Relaxed structures: R-3m KDyS2(0001) on Pnma TaVO5(010)

6 cells of KDyS2(0001) on 1 of TaVO5(010), with [1-100] along [001]; the film is strained by −0.1% and −1.4% in the plane and +0.6% along its normal. The learned potential PET-MAD placed the film on the substrate, for up to three pairs of terminations. DFT then relaxed up to 6 Å on each side of the interface, with the rest of the substrate held and the rest of the film rigid, and the same atoms of each slab alone.

The interface (18 Dy, 18 K, 70 O, 36 S, 14 Ta and 14 V atoms), relaxed in r2SCAN+rVV10:
170
Lattice="6.9512 0 0 0 11.8862 0 0 0 56" pbc="T T F"
O 3.221 6.556 6.589
O 4.533 10.276 6.914
O 5.652 4.467 6.984
O 2.182 11.522 7.613
O 0.464 2.473 7.759
O 1.055 5.395 7.904
V 6.739 4.215 8.079
Ta 2.486 6.732 8.139
V 3.51 10.287 8.103
O 2.828 8.712 8.302
Ta 1.218 0.955 8.509
O 3.629 5.9 9.416
O 6.914 0.136 9.533
O 2.548 1.634 9.567
O 5.956 4.428 9.639
O 0.973 7.409 9.582
O 4.407 10.778 9.563
O 6.76 9.559 10.832
Ta 4.676 5.321 10.89
V 0.186 7.838 10.948
Ta 5.763 11.169 10.934
O 5.639 6.988 10.991
O 4.861 1.135 11.093
V 3.408 1.961 11.085
O 3.602 3.614 11.092
O 0 0 12.304
O 2.395 1.449 12.311
O 5.871 4.494 12.297
O 3.476 5.943 12.304
O 1.08 7.392 12.311
O 4.556 10.437 12.297
Ta 1.099 0.694 13.689
O 0.178 2.422 13.689
V 6.756 4.106 13.689
O 1.269 4.99 13.689
Ta 2.377 6.637 13.689
O 3.298 8.366 13.689
V 3.67 10.049 13.689
O 2.207 10.933 13.689
O 0 0 15.074
O 2.395 1.449 15.067
O 5.871 4.494 15.081
O 3.476 5.943 15.074
O 1.08 7.392 15.067
O 4.556 10.437 15.081
O 4.744 0.953 16.459
V 3.281 1.837 16.459
O 3.654 3.521 16.459
Ta 4.574 5.25 16.459
O 5.682 6.896 16.459
V 0.195 7.781 16.459
O 6.773 9.464 16.459
Ta 5.852 11.193 16.459
O 0 0 17.844
O 5.871 4.494 17.837
O 3.476 5.943 17.844
O 4.556 10.437 17.837
O 2.395 1.449 17.851
O 1.08 7.392 17.851
Ta 1.099 0.694 19.229
O 0.178 2.422 19.229
V 6.756 4.106 19.229
O 1.269 4.99 19.229
Ta 2.377 6.637 19.229
O 3.298 8.366 19.229
V 3.67 10.049 19.229
O 2.207 10.933 19.229
O 2.523 1.521 20.445
O 5.853 4.498 20.607
O 4.572 10.516 20.626
O 0.095 0.072 20.739
O 3.486 5.998 20.664
O 1.18 7.463 20.701
V 3.393 1.968 21.796
O 4.868 1.143 21.925
O 3.596 3.644 21.942
O 5.748 6.929 21.933
Ta 4.675 5.301 21.988
V 0.22 7.866 22.035
O 6.702 9.54 22.045
Ta 5.767 11.224 21.961
O 2.346 1.52 23.169
O 5.97 4.339 23.266
O 4.371 10.784 23.366
O 3.765 6.009 23.547
O 0.948 7.532 23.515
O 6.853 11.851 23.548
Ta 1.183 0.887 24.423
O 2.952 8.736 24.64
O 1.249 5.215 24.734
Ta 2.483 6.755 24.665
V 6.816 4.173 24.756
V 3.581 10.321 24.827
O 0.422 2.431 25.145
O 2.298 11.568 25.343
O 5.822 4.618 25.917
O 4.648 10.348 26.033
O 3.033 6.59 26.328
K 4.213 0.454 27.945
K 4.063 4.66 27.91
K 4.216 8.379 27.924
S 3.03 2.533 29.947
S 6.483 0.545 29.984
S 6.468 4.536 30.006
S 6.486 8.469 30.033
S 3.035 10.438 29.989
S 3.029 6.511 30.068
Dy 1.839 0.553 31.411
Dy 5.335 2.537 31.443
Dy 1.827 4.51 31.433
Dy 5.338 6.496 31.507
Dy 1.836 8.483 31.464
Dy 5.339 10.459 31.476
S 4.145 0.563 32.97
S 0.693 2.525 32.96
S 4.144 4.494 32.986
S 0.7 6.489 32.998
S 4.154 8.493 33.008
S 0.698 10.479 32.981
K 6.465 0.555 35.134
K 2.99 2.536 35.134
K 6.465 4.517 35.134
K 2.99 6.498 35.134
K 6.465 8.479 35.134
K 2.99 10.46 35.134
S 1.835 0.555 37.297
S 5.31 2.537 37.297
S 1.835 4.518 37.297
S 5.31 6.499 37.297
S 1.835 8.48 37.297
S 5.31 10.461 37.297
Dy 4.147 0.555 38.794
Dy 0.672 2.536 38.794
Dy 4.147 4.517 38.794
Dy 0.672 6.498 38.794
Dy 4.147 8.479 38.794
Dy 0.672 10.46 38.794
S 6.462 0.555 40.291
S 2.986 2.536 40.291
S 6.462 4.517 40.291
S 2.986 6.498 40.291
S 6.462 8.479 40.291
S 2.986 10.46 40.291
K 1.831 0.555 42.453
K 5.306 2.536 42.453
K 1.831 4.517 42.453
K 5.306 6.498 42.453
K 1.831 8.479 42.453
K 5.306 10.46 42.453
S 4.157 0.556 44.591
S 0.646 2.537 44.589
S 4.157 4.518 44.591
S 0.646 6.499 44.589
S 4.157 8.48 44.591
S 0.646 10.461 44.589
Dy 6.47 0.551 46.121
Dy 2.955 2.533 46.071
Dy 6.47 4.513 46.121
Dy 2.955 6.495 46.071
Dy 6.47 8.475 46.121
Dy 2.955 10.457 46.071
S 1.815 0.555 47.576
S 5.277 2.535 47.609
S 1.815 4.518 47.576
S 5.277 6.497 47.609
S 1.815 8.48 47.576
S 5.277 10.459 47.609
K 4.088 0.552 49.464
K 4.088 4.514 49.464
K 4.088 8.476 49.464

The strained slab of R-3m KDyS2(0001) alone (18 Dy, 18 K and 36 S atoms), relaxed in r2SCAN+rVV10:
72
Lattice="6.9512 0 0 0 11.8862 0 0 0 34.56" pbc="T T F"
K 4.237 0.58 6.645
K 4.236 4.539 6.646
K 4.236 8.502 6.645
S 6.517 0.579 8.489
S 3.046 2.559 8.463
S 6.517 4.54 8.489
S 3.046 6.521 8.462
S 6.517 8.503 8.488
S 3.046 10.484 8.461
Dy 1.853 8.502 9.949
Dy 1.853 0.578 9.951
Dy 5.375 2.559 9.991
Dy 1.853 4.54 9.95
Dy 5.375 6.521 9.99
Dy 5.375 10.483 9.99
S 4.171 0.578 11.464
S 0.727 2.56 11.466
S 4.17 4.541 11.464
S 0.727 6.522 11.465
S 4.17 8.503 11.463
S 0.727 10.483 11.465
K 6.492 0.579 13.622
K 3.017 2.56 13.622
K 6.492 4.541 13.622
K 3.017 6.522 13.622
K 6.492 8.503 13.622
K 3.017 10.485 13.622
S 1.862 0.58 15.785
S 5.337 2.561 15.785
S 1.862 4.542 15.785
S 5.337 6.523 15.785
S 1.862 8.504 15.785
S 5.337 10.485 15.785
Dy 4.175 0.579 17.282
Dy 0.699 2.56 17.282
Dy 4.175 4.541 17.282
Dy 0.699 6.522 17.282
Dy 4.175 8.504 17.282
Dy 0.699 10.485 17.282
S 6.489 0.579 18.779
S 3.013 2.56 18.779
S 6.489 4.541 18.779
S 3.013 6.522 18.779
S 6.489 8.503 18.779
S 3.013 10.484 18.779
K 1.858 0.579 20.942
K 5.334 2.56 20.942
K 1.858 4.541 20.942
K 5.334 6.522 20.942
K 1.858 8.503 20.942
K 5.334 10.485 20.942
S 4.184 0.58 23.079
S 0.674 2.561 23.077
S 4.184 4.542 23.079
S 0.674 6.523 23.077
S 4.184 8.504 23.079
S 0.674 10.485 23.077
Dy 6.497 0.575 24.609
Dy 2.982 2.557 24.559
Dy 6.497 4.537 24.609
Dy 2.982 6.519 24.559
Dy 6.497 8.499 24.609
Dy 2.982 10.482 24.559
S 1.842 0.58 26.065
S 5.304 2.559 26.098
S 1.842 4.542 26.065
S 5.304 6.521 26.098
S 1.842 8.504 26.065
S 5.304 10.483 26.098
K 4.116 0.576 27.952
K 4.116 4.538 27.952
K 4.116 8.501 27.952
